Relaxed structures: Fm-3m K2Se(110) on Fm-3m BaO(100)

3 cells of K2Se(110) on 8 of BaO(100), with [001] along [011]; the film is strained by +2.2% and −3.7% in the plane and +0.9% along its normal. The learned potential PET-MAD placed the film on the substrate, for up to three pairs of terminations. DFT then relaxed up to 6 Å on each side of the interface, with the rest of the substrate held and the rest of the film rigid, and the same atoms of each slab alone.

The interface (56 Ba, 42 K, 56 O and 21 Se atoms), relaxed in r2SCAN+rVV10:
175
Lattice="7.8013 0 0 0 15.6027 0 0 0 50.4" pbc="T T F"
Ba -0.001 -0.001 7.261
Ba 3.9 -0.001 7.261
Ba -0.001 3.9 7.261
Ba 3.9 3.9 7.261
Ba -0.001 7.8 7.261
Ba 3.9 7.8 7.261
Ba -0.001 11.701 7.261
Ba 3.9 11.701 7.261
O 1.946 1.942 7.4
O 5.846 1.942 7.4
O 1.946 5.843 7.4
O 5.846 5.843 7.4
O 1.946 9.743 7.4
O 5.846 9.743 7.4
O 1.946 13.644 7.4
O 5.846 13.644 7.4
O 3.893 0.004 9.933
O 7.794 0.004 9.933
O 3.893 3.905 9.933
O 7.794 3.905 9.933
O 3.893 7.806 9.933
O 7.794 7.806 9.933
O 3.893 11.706 9.933
O 7.794 11.706 9.933
Ba 1.953 1.954 9.991
Ba 5.854 1.954 9.991
Ba 1.953 5.855 9.991
Ba 5.854 5.855 9.991
Ba 1.953 9.755 9.991
Ba 5.854 9.755 9.991
Ba 1.953 13.656 9.991
Ba 5.854 13.656 9.991
Ba 0 0 12.771
Ba 3.901 0 12.771
O 1.95 1.95 12.771
O 5.851 1.95 12.771
Ba 0 3.901 12.771
Ba 3.901 3.901 12.771
O 1.95 5.851 12.771
O 5.851 5.851 12.771
Ba 0 7.801 12.771
Ba 3.901 7.801 12.771
O 1.95 9.752 12.771
O 5.851 9.752 12.771
Ba 0 11.702 12.771
Ba 3.901 11.702 12.771
O 1.95 13.652 12.771
O 5.851 13.652 12.771
O 0 0 15.53
O 3.901 0 15.53
Ba 1.95 1.95 15.53
Ba 5.851 1.95 15.53
O 0 3.901 15.53
O 3.901 3.901 15.53
Ba 1.95 5.851 15.53
Ba 5.851 5.851 15.53
O 0 7.801 15.53
O 3.901 7.801 15.53
Ba 1.95 9.752 15.53
Ba 5.851 9.752 15.53
O 0 11.702 15.53
O 3.901 11.702 15.53
Ba 1.95 13.652 15.53
Ba 5.851 13.652 15.53
Ba 0 0 18.288
Ba 3.901 0 18.288
O 1.95 1.95 18.288
O 5.851 1.95 18.288
Ba 0 3.901 18.288
Ba 3.901 3.901 18.288
O 1.95 5.851 18.288
O 5.851 5.851 18.288
Ba 0 7.801 18.288
Ba 3.901 7.801 18.288
O 1.95 9.752 18.288
O 5.851 9.752 18.288
Ba 0 11.702 18.288
Ba 3.901 11.702 18.288
O 1.95 13.652 18.288
O 5.851 13.652 18.288
Ba 1.931 5.854 20.966
Ba 5.876 5.854 20.968
Ba 1.928 1.943 21.069
Ba 5.878 1.942 21.069
O 0.004 3.893 21.085
O 3.905 3.874 21.058
O 0.004 7.816 21.084
O 3.906 7.835 21.077
Ba 1.931 9.757 21.09
Ba 5.879 9.757 21.09
O 0.003 11.708 21.128
O 0.002 15.595 21.119
O 3.904 11.708 21.23
Ba 1.929 13.653 21.158
Ba 5.88 13.653 21.159
O 3.903 15.595 21.214
O 2.003 5.846 23.485
O 5.815 5.845 23.489
Ba 3.906 3.962 23.631
O 1.984 2.055 23.716
O 5.834 2.053 23.718
Ba 3.909 7.726 23.657
Ba 3.9 0.066 23.812
Ba 0.006 4.01 23.787
Ba 0.009 7.672 23.805
O 1.985 9.654 23.766
O 5.832 9.657 23.77
Ba 3.906 11.654 23.828
Ba 0.001 0.12 23.939
Ba 0.006 11.607 23.95
O 2.011 13.666 23.876
O 5.806 13.667 23.88
K 1.925 3.186 26.808
K 5.922 3.19 26.814
K 1.922 8.715 26.771
K 5.92 8.715 26.771
K 1.933 13.729 26.768
K 5.909 13.73 26.771
Se 0.023 5.935 26.885
Se 0.024 0.684 27.165
Se 0.023 11.201 27.188
Se 3.927 3.334 29.473
K 1.948 5.95 29.512
K 5.91 5.95 29.514
Se 3.927 8.553 29.462
Se 3.927 13.742 29.511
K 1.981 0.712 29.659
K 5.875 0.711 29.663
K 1.986 11.164 29.667
K 5.87 11.164 29.671
Se 0.029 0.741 32.289
K 2.008 3.342 32.287
K 5.849 3.342 32.287
Se 0.029 5.942 32.289
K 2.008 8.543 32.287
K 5.849 8.543 32.287
Se 0.029 11.143 32.289
K 2.008 13.744 32.287
K 5.849 13.744 32.287
K 1.948 0.742 35.01
K 5.908 0.742 35.01
Se 3.93 3.342 35.012
K 1.948 5.943 35.01
K 5.908 5.943 35.01
Se 3.93 8.543 35.012
K 1.948 11.144 35.01
K 5.908 11.143 35.01
Se 3.93 13.744 35.012
Se 0.029 0.741 37.736
K 2.008 3.342 37.734
K 5.849 3.342 37.734
Se 0.029 5.942 37.736
K 2.008 8.543 37.734
K 5.849 8.543 37.734
Se 0.029 11.143 37.736
K 2.008 13.744 37.734
K 5.849 13.744 37.734
K 1.953 0.744 40.406
K 5.899 0.743 40.4
K 1.953 5.945 40.406
K 5.899 5.944 40.4
K 1.953 11.146 40.406
K 5.899 11.145 40.4
Se 3.925 3.345 40.536
Se 3.925 8.546 40.536
Se 3.925 13.747 40.536
Se 0.02 0.747 42.984
Se 0.02 5.947 42.984
Se 0.02 11.148 42.984
K 1.851 3.347 43.157
K 5.989 3.35 43.165
K 1.851 8.548 43.157
K 5.989 8.551 43.165
K 1.851 13.749 43.157
K 5.989 13.752 43.165

The strained slab of Fm-3m K2Se(110) alone (42 K and 21 Se atoms), relaxed in r2SCAN+rVV10:
63
Lattice="7.8013 0 0 0 15.6027 0 0 0 30.24" pbc="T T F"
K 1.858 3.35 6.976
K 5.996 3.353 6.972
K 1.856 8.55 6.981
K 5.994 8.552 6.966
K 1.857 13.751 6.982
K 5.997 13.755 6.979
Se 0.026 5.949 7.148
Se 0.027 0.751 7.161
Se 0.026 11.15 7.161
Se 3.933 3.35 9.607
Se 3.932 8.543 9.607
Se 3.933 13.748 9.612
K 1.969 0.746 9.732
K 5.898 0.746 9.738
K 1.964 5.945 9.726
K 5.902 5.946 9.732
K 1.969 11.146 9.733
K 5.896 11.144 9.739
Se 0.036 0.743 12.398
K 2.014 3.344 12.396
K 5.855 3.344 12.396
Se 0.036 5.944 12.398
K 2.014 8.545 12.396
K 5.855 8.545 12.396
Se 0.036 11.145 12.398
K 2.014 13.746 12.396
K 5.855 13.746 12.396
K 1.955 0.744 15.119
K 5.915 0.744 15.119
Se 3.936 3.344 15.121
K 1.955 5.945 15.119
K 5.915 5.945 15.119
Se 3.936 8.545 15.121
K 1.955 11.146 15.119
K 5.915 11.146 15.119
Se 3.936 13.746 15.121
Se 0.036 0.743 17.844
K 2.014 3.344 17.843
K 5.855 3.344 17.843
Se 0.036 5.944 17.844
K 2.014 8.545 17.843
K 5.855 8.545 17.843
Se 0.036 11.145 17.844
K 2.014 13.746 17.843
K 5.855 13.746 17.843
K 1.96 0.746 20.515
K 5.905 0.745 20.509
K 1.96 5.947 20.515
K 5.905 5.946 20.509
K 1.96 11.148 20.515
K 5.905 11.147 20.509
Se 3.931 3.347 20.645
Se 3.931 8.548 20.645
Se 3.931 13.749 20.645
Se 0.027 0.749 23.093
Se 0.027 5.949 23.093
Se 0.027 11.15 23.093
K 1.858 3.349 23.266
K 5.996 3.352 23.274
K 1.858 8.55 23.266
K 5.996 8.553 23.274
K 1.858 13.751 23.266
K 5.996 13.754 23.274
